Relaxed point defects in Y2Ca3S6 (C2/m)

Each is one defect in a periodic cell, named by the atoms that it adds and removes. Nearby atoms may have rearranged, and its site needn't be the most stable one. Unless it was free, the lattice is the bulk crystal's, which may come from another functional.

One S vacancy (Ca18S35Y12), relaxed in r2SCAN:
65
Lattice="0 11.9933 0 -10.4101 -5.9967 -0.0086 -4.6156 -11.9933 12.9334" pbc="T T T"
Y -6.94 -2.026 -0.004
Y -6.94 2.026 -0.004
Y -3.473 3.971 -0.002
Y -3.473 8.022 -0.002
S -5.72 -3.888 1.595
S -9.177 -2.147 1.593
S -2.24 -2.122 1.597
S -5.911 0 1.581
S -9.177 2.147 1.593
S -2.24 2.122 1.597
S -5.72 3.888 1.595
S -2.433 5.997 1.582
Ca -11.516 -5.997 3.168
Ca -8.091 -4.084 3.244
Ca -4.616 -1.915 3.227
Ca -8.095 0 3.231
Ca -4.616 1.915 3.227
Ca -8.091 4.084 3.244
Ca -1.156 4.08 3.235
Ca -4.62 5.997 3.234
Ca -1.156 7.913 3.235
S -3.294 0 4.844
S -10.471 -8.112 4.858
S -6.81 -5.997 4.883
S -10.471 -3.881 4.858
S -3.538 -3.88 4.87
S -7.01 -2.121 4.863
S -10.283 0 4.875
S -7.01 2.121 4.863
S -3.538 3.88 4.87
Y -9.25 -9.966 6.462
Y -12.71 -8.016 6.45
Y -12.71 -3.977 6.45
Y -5.774 -3.971 6.47
Y -9.25 -2.027 6.462
Y -5.774 3.971 6.47
S -11.683 -5.997 8.045
S -8.217 0 8.046
S -11.488 -9.873 8.061
S -8.016 -8.113 8.061
S -4.743 -5.997 8.059
S -8.016 -3.881 8.061
S -11.488 -2.12 8.061
S -4.542 -2.113 8.061
S -4.542 2.113 8.061
Ca -13.869 -13.913 9.692
Ca -10.407 -11.993 9.694
Ca -13.869 -10.073 9.692
Ca -6.935 -10.085 9.697
Ca -10.401 -7.909 9.697
Ca -6.938 -5.997 9.698
Ca -10.401 -4.084 9.697
Ca -6.935 -1.908 9.697
Ca -3.465 0 9.7
S -12.597 -11.993 11.347
S -9.322 -9.879 11.334
S -12.792 -8.097 11.349
S -5.855 -8.121 11.335
S -9.127 -5.997 11.349
S -12.792 -3.896 11.349
S -5.855 -3.872 11.335
S -9.322 -2.114 11.334
S -5.644 0 11.36
Y -4.633 -9.954 12.919
Y -4.633 -2.039 12.919
